Relaxed structures: Immm Li2PdO2(001) on I4122 CdAs2(110)

5 cells of Li2PdO2(001) on 2 of CdAs2(110), with [110] along [001]; the film is strained by −1.2% and −3.5% in the plane and +2.2% along its normal. The learned potential PET-MAD placed the film on the substrate, for up to three pairs of terminations. DFT then relaxed up to 6 Å on each side of the interface, with the rest of the substrate held and the rest of the film rigid, and the same atoms of each slab alone.

The interface (32 As, 16 Cd, 50 Li, 50 O and 25 Pd atoms), relaxed in r2SCAN+rVV10:
173
Lattice="4.7008 0 0 0 11.3092 0 0 0 60.48" pbc="T T F"
Cd 0.021 11.258 7.639
As 0.635 4.64 8.978
As 4.064 6.673 8.974
As 1.862 1.122 9.106
As 2.836 10.188 9.12
Cd 3.63 2.998 10.153
Cd 1.07 8.304 10.16
As 1.734 4.602 11.147
As 2.966 6.702 11.148
As 0.577 1.075 11.182
As 4.131 10.235 11.192
Cd 2.35 0 12.926
Cd 0 5.655 12.926
As 4.113 1.071 14.682
As 2.938 4.583 14.682
As 1.763 6.726 14.682
As 0.588 10.238 14.682
Cd 1.175 2.827 15.754
Cd 3.526 8.482 15.754
As 2.938 1.071 16.825
As 4.113 4.583 16.825
As 0.588 6.726 16.825
As 1.763 10.238 16.825
Cd 0 0 18.581
Cd 2.35 5.655 18.581
As 1.763 1.071 20.337
As 0.588 4.583 20.337
As 4.113 6.726 20.337
As 2.938 10.238 20.337
Cd 3.526 2.827 21.408
Cd 1.175 8.482 21.408
As 0.588 1.071 22.48
As 1.763 4.583 22.48
As 2.938 6.726 22.48
As 4.113 10.238 22.48
Cd 4.697 5.647 24.214
Cd 2.336 11.282 24.245
As 2.91 4.518 25.902
As 1.79 6.697 25.942
As 4.073 1.007 26.04
As 0.61 10.195 26.033
Cd 1.307 2.591 27.034
Cd 3.395 8.611 27.058
As 4.223 4.471 27.976
As 0.489 6.719 28.026
As 3.032 0.958 28.263
As 1.645 10.252 28.26
Cd 2.336 5.516 29.393
Li 0.944 0.826 30.568
Li 3.815 10.131 30.551
Li 2.859 2.952 30.772
Li 1.902 7.99 30.868
O 1.542 4.325 31.146
O 4.381 2.026 31.205
Li 0.016 5.457 31.221
O 3.233 6.634 31.155
O 0.383 8.947 31.207
O 2.386 11.137 31.205
Pd 3.363 0.931 32.565
Pd 0.558 3.179 32.567
Pd 2.382 5.481 32.602
Pd 4.209 7.786 32.57
Pd 1.403 10.04 32.566
O 4.296 2.099 33.98
O 1.458 4.352 33.993
O 3.306 6.612 33.993
O 0.469 8.87 33.981
O 2.383 11.139 33.99
Li 0.982 0.953 34.48
Li 2.868 3.209 34.485
Li 0.031 5.481 34.512
Li 1.896 7.755 34.489
Li 3.782 10.013 34.48
Li 3.322 0.949 35.341
Li 1.442 10.017 35.342
Li 0.507 3.208 35.361
Li 2.381 5.481 35.382
Li 4.256 7.756 35.363
O 1.922 2.086 35.856
O 3.798 4.347 35.855
O 0.965 6.617 35.855
O 2.841 8.879 35.856
O 0.031 11.137 35.856
Pd 0.973 0.957 37.259
Pd 2.853 3.219 37.259
Pd 0.032 5.481 37.259
Pd 1.913 7.743 37.259
Pd 3.793 10.004 37.259
O 1.915 2.087 38.665
O 3.795 4.349 38.665
O 0.974 6.611 38.665
O 2.855 8.873 38.665
O 0.034 11.134 38.665
Li 3.322 0.955 39.153
Li 0.501 3.217 39.153
Li 2.382 5.479 39.153
Li 4.262 7.741 39.153
Li 1.442 10.002 39.153
Li 0.972 0.957 40.046
Li 2.852 3.219 40.046
Li 0.032 5.481 40.046
Li 1.912 7.743 40.046
Li 3.792 10.005 40.046
O 4.262 2.088 40.533
O 1.441 4.35 40.533
O 3.322 6.612 40.533
O 0.501 8.874 40.533
O 2.381 11.136 40.533
Pd 3.323 0.957 41.939
Pd 0.502 3.219 41.939
Pd 2.383 5.481 41.939
Pd 4.263 7.743 41.939
Pd 1.443 10.004 41.939
O 4.265 2.087 43.345
O 1.444 4.349 43.345
O 3.325 6.611 43.345
O 0.504 8.873 43.345
O 2.385 11.134 43.345
Li 0.971 0.955 43.833
Li 2.852 3.217 43.833
Li 0.031 5.479 43.833
Li 1.912 7.741 43.833
Li 3.792 10.002 43.833
Li 3.322 0.957 44.726
Li 0.502 3.219 44.726
Li 2.382 5.481 44.726
Li 4.262 7.743 44.726
Li 1.442 10.005 44.726
O 1.911 2.088 45.214
O 3.792 4.35 45.214
O 0.971 6.612 45.214
O 2.852 8.874 45.214
O 0.031 11.136 45.214
Pd 0.973 0.957 46.619
Pd 2.853 3.219 46.619
Pd 0.032 5.481 46.619
Pd 1.913 7.743 46.619
Pd 3.793 10.004 46.619
O 1.92 2.083 48.019
O 3.801 4.344 48.019
O 0.98 6.606 48.019
O 2.861 8.868 48.019
O 0.04 11.13 48.019
Li 3.33 0.952 48.516
Li 0.509 3.214 48.516
Li 2.39 5.476 48.516
Li 4.27 7.737 48.516
Li 1.45 9.999 48.516
Li 0.98 0.95 49.376
Li 2.86 3.212 49.376
Li 0.04 5.474 49.376
Li 1.92 7.736 49.376
Li 3.8 9.997 49.376
O 4.271 2.083 49.883
O 1.451 4.345 49.883
O 3.331 6.607 49.883
O 0.51 8.869 49.883
O 2.391 11.131 49.883
Pd 3.333 0.952 51.302
Pd 0.512 3.214 51.302
Pd 2.393 5.476 51.302
Pd 4.273 7.737 51.302
Pd 1.452 9.999 51.302
O 4.275 2.08 52.677
O 1.455 4.342 52.677
O 3.335 6.604 52.677
O 0.514 8.866 52.677
O 2.395 11.128 52.677
Li 0.968 0.93 52.861
Li 2.848 3.192 52.861
Li 0.027 5.454 52.861
Li 1.908 7.716 52.861
Li 3.788 9.978 52.861

The strained slab of Immm Li2PdO2(001) alone (50 Li, 50 O and 25 Pd atoms), relaxed in r2SCAN+rVV10:
125
Lattice="4.7008 0 0 0 11.3092 0 0 0 35.84" pbc="T T F"
Li 0.923 0.911 6.974
Li 2.804 3.173 6.975
Li 4.683 5.434 6.977
Li 1.862 7.696 6.973
Li 3.743 9.958 6.975
O 4.25 2.087 7.172
O 1.429 4.349 7.172
O 3.309 6.611 7.172
O 0.489 8.873 7.172
O 2.37 11.135 7.172
Pd 3.309 0.954 8.556
Pd 0.489 3.216 8.556
Pd 2.369 5.478 8.556
Pd 4.249 7.74 8.556
Pd 1.429 10.002 8.556
O 4.25 2.086 9.974
O 1.429 4.347 9.973
O 3.31 6.609 9.974
O 0.489 8.871 9.974
O 2.369 11.133 9.974
Li 0.959 0.955 10.483
Li 2.84 3.217 10.483
Li 0.019 5.479 10.483
Li 1.9 7.741 10.483
Li 3.78 10.003 10.482
Li 3.309 0.956 11.34
Li 0.488 3.217 11.34
Li 2.369 5.48 11.34
Li 4.25 7.741 11.34
Li 1.429 10.003 11.34
O 1.898 2.087 11.842
O 3.779 4.349 11.842
O 0.958 6.61 11.842
O 2.839 8.872 11.842
O 0.018 11.134 11.842
Pd 0.958 0.956 13.244
Pd 2.839 3.218 13.244
Pd 0.018 5.479 13.244
Pd 1.899 7.741 13.244
Pd 3.779 10.003 13.244
O 1.9 2.086 14.651
O 3.781 4.348 14.651
O 0.96 6.61 14.651
O 2.841 8.871 14.651
O 0.02 11.133 14.651
Li 3.308 0.954 15.138
Li 0.487 3.216 15.138
Li 2.367 5.478 15.138
Li 4.248 7.739 15.138
Li 1.427 10.001 15.138
Li 0.958 0.956 16.032
Li 2.838 3.218 16.032
Li 0.017 5.48 16.032
Li 1.898 7.741 16.032
Li 3.778 10.003 16.032
O 4.248 2.087 16.519
O 1.427 4.349 16.519
O 3.307 6.611 16.519
O 0.487 8.873 16.519
O 2.367 11.135 16.519
Pd 3.309 0.956 17.924
Pd 0.488 3.218 17.924
Pd 2.369 5.479 17.924
Pd 4.249 7.741 17.924
Pd 1.428 10.003 17.924
O 4.251 2.086 19.331
O 1.43 4.348 19.331
O 3.311 6.61 19.331
O 0.49 8.871 19.331
O 2.37 11.133 19.331
Li 0.957 0.954 19.818
Li 2.838 3.216 19.818
Li 0.017 5.478 19.818
Li 1.897 7.739 19.818
Li 3.778 10.001 19.818
Li 3.308 0.956 20.712
Li 0.487 3.218 20.712
Li 2.368 5.48 20.712
Li 4.248 7.741 20.712
Li 1.428 10.003 20.712
O 1.897 2.087 21.199
O 3.777 4.349 21.199
O 0.957 6.611 21.199
O 2.837 8.873 21.199
O 0.017 11.135 21.199
Pd 0.958 0.956 22.604
Pd 2.839 3.218 22.604
Pd 0.018 5.479 22.604
Pd 1.899 7.741 22.604
Pd 3.779 10.003 22.604
O 1.906 2.081 24.005
O 3.787 4.343 24.005
O 0.966 6.605 24.005
O 2.846 8.867 24.005
O 0.026 11.129 24.005
Li 3.316 0.951 24.501
Li 0.495 3.212 24.501
Li 2.376 5.474 24.501
Li 4.256 7.736 24.501
Li 1.435 9.998 24.501
Li 0.965 0.949 25.362
Li 2.846 3.211 25.362
Li 0.025 5.473 25.362
Li 1.906 7.734 25.362
Li 3.786 9.996 25.362
O 4.257 2.082 25.868
O 1.437 4.344 25.868
O 3.317 6.606 25.868
O 0.496 8.867 25.868
O 2.377 11.129 25.868
Pd 3.318 0.951 27.287
Pd 0.498 3.213 27.287
Pd 2.378 5.474 27.287
Pd 4.259 7.736 27.287
Pd 1.438 9.998 27.287
O 4.261 2.079 28.662
O 1.44 4.341 28.662
O 3.321 6.603 28.662
O 0.5 8.865 28.662
O 2.381 11.126 28.662
Li 0.953 0.929 28.847
Li 2.834 3.191 28.847
Li 0.013 5.453 28.847
Li 1.894 7.715 28.847
Li 3.774 9.977 28.847
